Relaxed surfaces of MgV8O20 (P-1)

Miller indices refer to the conventional cell with roughly a = 6.1 Å, b = 7.3 Å, c = 8.8 Å, alpha = 101.9°, beta = 80.7°, gamma = 72.6°. A slab's termination, or an adsorbate's site, needn't be the most stable one. Unless it was free, the lattice is the bulk crystal's, which may come from another functional.

A (001) slab (4 Mg, 80 O and 32 V atoms), relaxed in r2SCAN+rVV10:
116
Lattice="7.2334 0 0 3.6039 11.5433 0 0 0 29.8809" pbc="T T F"
O 1.792 1.92 7.236
O 3.594 7.692 7.236
O 5.409 1.9 7.269
O 7.253 4.047 7.254
O 7.211 7.671 7.269
O 9.055 9.818 7.253
O 1.824 5.583 7.394
O 5.38 5.567 7.42
O 7.182 11.338 7.42
O 3.626 11.355 7.393
O 3.566 3.973 7.623
O 5.367 9.745 7.623
V 5.426 0.226 7.79
V 1.751 3.584 7.819
V 7.228 5.998 7.791
V 3.553 9.355 7.819
V 1.793 0.208 7.881
V 5.453 3.621 7.861
V 3.595 5.98 7.882
V 7.255 9.392 7.861
O 5.447 0.215 9.399
O 1.777 0.386 9.432
O 1.496 3.506 9.402
O 5.733 3.525 9.439
O 7.249 5.986 9.399
O 3.579 6.158 9.433
O 3.298 9.278 9.402
O 7.535 9.297 9.439
Mg 7.236 4.321 10.64
Mg 9.038 10.093 10.64
O 3.596 2.464 11.825
O 5.398 8.236 11.825
O 7.236 2.644 11.872
O 5.708 5.11 11.859
O 8.749 5.083 11.857
O 9.038 8.415 11.872
O 7.51 10.882 11.859
O 10.551 10.854 11.857
V 3.617 2.663 13.373
V 1.772 4.997 13.444
V 5.458 5.025 13.446
V 5.419 8.434 13.373
V 3.574 10.769 13.444
V 7.26 10.797 13.446
V 7.218 2.646 13.48
V 9.02 8.417 13.48
O 3.641 4.65 13.577
O 5.443 10.422 13.577
O 5.389 3.004 13.841
O 7.191 8.776 13.841
O 1.84 3.015 13.886
O 7.204 4.577 13.906
O 3.642 8.787 13.886
O 9.006 10.349 13.906
O 3.66 0.93 14.007
O 7.206 0.924 13.999
O 5.462 6.701 14.007
O 9.008 6.696 13.999
O 1.829 4.848 15.882
O 5.375 4.842 15.874
O 3.631 10.619 15.882
O 7.177 10.614 15.874
O 1.832 1.194 15.975
O 3.647 2.767 16.04
O 7.195 2.756 15.995
O 3.634 6.966 15.975
O 5.449 8.539 16.04
O 8.997 8.528 15.995
O 5.394 1.122 16.304
O 7.196 6.893 16.304
V 3.577 0.747 16.435
V 7.264 0.775 16.437
V 1.817 3.126 16.401
V 5.379 6.518 16.435
V 9.066 6.546 16.437
V 3.619 8.897 16.401
V 5.418 3.109 16.508
V 7.22 8.881 16.508
O 0.286 0.689 18.024
O 3.327 0.662 18.022
O 1.799 3.128 18.009
O 5.129 6.433 18.022
O 2.088 6.461 18.024
O 3.601 8.9 18.009
O 5.439 3.308 18.056
O 7.241 9.079 18.056
Mg 1.799 1.45 19.241
Mg 3.601 7.222 19.241
O 3.303 2.246 20.442
O 7.259 5.385 20.448
O 5.105 8.018 20.442
O 9.061 11.157 20.448
O 7.539 2.266 20.479
O 3.588 5.557 20.482
O 9.341 8.037 20.479
O 5.39 11.329 20.482
V 3.582 2.151 22.02
V 7.242 5.564 21.999
V 5.384 7.923 22.02
V 9.044 11.335 22
V 7.285 2.188 22.062
V 3.609 5.546 22.09
V 9.087 7.96 22.062
V 5.411 11.317 22.091
O 5.47 1.799 22.258
O 7.272 7.57 22.258
O 3.655 0.205 22.461
O 7.211 0.188 22.488
O 5.457 5.976 22.461
O 9.013 5.96 22.487
O 1.782 1.725 22.627
O 3.626 3.872 22.612
O 7.243 3.851 22.645
O 3.584 7.496 22.627
O 5.428 9.644 22.612
O 9.045 9.623 22.645
